Relaxed crystal structures

Sr2Ga3Si (P-6m2), relaxed in r2SCAN:
{"group": "P-6m2", "cell": {"a": 4.246, "c": 9.518}, "sites": [["Sr", "2g", 0, 0, 0.2458], ["Ga", "1c", "1/3", "2/3", 0], ["Ga", "1d", "1/3", "2/3", 0.5], ["Ga", "1e", "2/3", "1/3", 0], ["Si", "1f", "2/3", "1/3", 0.5]]}

SrPd2Si2 (I4/mmm), relaxed in r2SCAN:
{"group": "I4/mmm", "cell": {"a": 4.313, "c": 9.95}, "sites": [["Sr", "2a", 0, 0, 0], ["Pd", "4d", 0, 0.5, 0.25], ["Si", "4e", 0, 0, 0.3732]]}

SrRh3Si2 (P6/mmm), relaxed in r2SCAN:
{"group": "P6/mmm", "cell": {"a": 5.719, "c": 3.531}, "sites": [["Sr", "1a", 0, 0, 0], ["Si", "2c", "1/3", "2/3", 0], ["Rh", "3g", 0.5, 0, 0.5]]}

SrRh4Si4 (P42/nmc), relaxed in r2SCAN:
{"group": "P4_2/nmc", "origin": 1, "cell": {"a": 5.947, "c": 8.08}, "sites": [["Sr", "2b", 0, 0, 0.5], ["Rh", "8g", 0, 0.2608, 0.1273], ["Si", "8g", 0, 0.3002, 0.8294]]}

SrNi4Si4 (P42/nmc), relaxed in r2SCAN:
{"group": "P4_2/nmc", "origin": 1, "cell": {"a": 5.666, "c": 7.895}, "sites": [["Sr", "2b", 0, 0, 0.5], ["Ni", "8g", 0, 0.271, 0.1195], ["Si", "8g", 0, 0.2934, 0.8272]]}

SrOs4Si4 (P42/nmc), relaxed in r2SCAN:
{"group": "P4_2/nmc", "origin": 1, "cell": {"a": 5.986, "c": 8.022}, "sites": [["Sr", "2b", 0, 0, 0.5], ["Os", "8g", 0, 0.2455, 0.1262], ["Si", "8g", 0, 0.3051, 0.8279]]}

SrPd4Si4 (P42/nmc), relaxed in r2SCAN:
{"group": "P4_2/nmc", "origin": 1, "cell": {"a": 6.019, "c": 8.379}, "sites": [["Sr", "2b", 0, 0, 0.5], ["Pd", "8g", 0, 0.2638, 0.1244], ["Si", "8g", 0, 0.306, 0.8314]]}

SrPt4Si4 (P42/nmc), relaxed in r2SCAN:
{"group": "P4_2/nmc", "origin": 1, "cell": {"a": 6.101, "c": 8.23}, "sites": [["Sr", "2b", 0, 0, 0.5], ["Pt", "8g", 0, 0.2727, 0.1345], ["Si", "8g", 0, 0.297, 0.8374]]}

SrPd2Cu2Si4 (P42mc), relaxed in r2SCAN:
{"group": "P4_2mc", "cell": {"a": 5.926, "c": 8.338}, "sites": [["Sr", "2c", 0, 0.5, 0.5], ["Pd", "4d", 0.2364, 0, 0.6196], ["Si", "4d", 0.2015, 0, 0.3265], ["Cu", "4e", 0.2668, 0.5, 0.8835], ["Si", "4e", 0.3042, 0.5, 0.176]]}

SrNi5Si3 (Cmcm), relaxed in r2SCAN:
{"group": "Cmcm", "cell": {"a": 3.686, "b": 11.747, "c": 11.66}, "sites": [["Sr", "4c", 0, 0.166, 0.25], ["Ni", "4a", 0, 0, 0], ["Ni", "8f", 0, 0.4484, 0.1447], ["Ni", "8f", 0, 0.805, 0.0637], ["Si", "4c", 0, 0.8942, 0.25], ["Si", "8f", 0, 0.617, 0.0355]]}

SrPd5Si3 (Cmcm), relaxed in LDA:
{"group": "Cmcm", "cell": {"a": 3.856, "b": 12.407, "c": 12.479}, "sites": [["Sr", "4c", 0, 0.1564, 0.25], ["Pd", "4a", 0, 0, 0], ["Pd", "8f", 0, 0.4468, 0.1445], ["Pd", "8f", 0, 0.7968, 0.0713], ["Si", "4c", 0, 0.8877, 0.25], ["Si", "8f", 0, 0.6157, 0.0372]]}

SrNi5Ge2Si (Cmcm), relaxed in r2SCAN:
{"group": "Cmcm", "cell": {"a": 3.732, "b": 12.019, "c": 11.743}, "sites": [["Sr", "4c", 0, 0.1693, 0.25], ["Ni", "4a", 0, 0, 0], ["Ni", "8f", 0, 0.4465, 0.1456], ["Ni", "8f", 0, 0.8093, 0.0695], ["Si", "4c", 0, 0.8975, 0.25], ["Ge", "8f", 0, 0.6206, 0.0407]]}

SrNi5GeSi2 (Cmcm), relaxed in r2SCAN:
{"group": "Cmcm", "cell": {"a": 3.711, "b": 11.81, "c": 11.787}, "sites": [["Sr", "4c", 0, 0.1642, 0.25], ["Ni", "4a", 0, 0, 0], ["Ni", "8f", 0, 0.4515, 0.1425], ["Ni", "8f", 0, 0.8042, 0.0593], ["Ge", "4c", 0, 0.8913, 0.25], ["Si", "8f", 0, 0.6169, 0.0346]]}
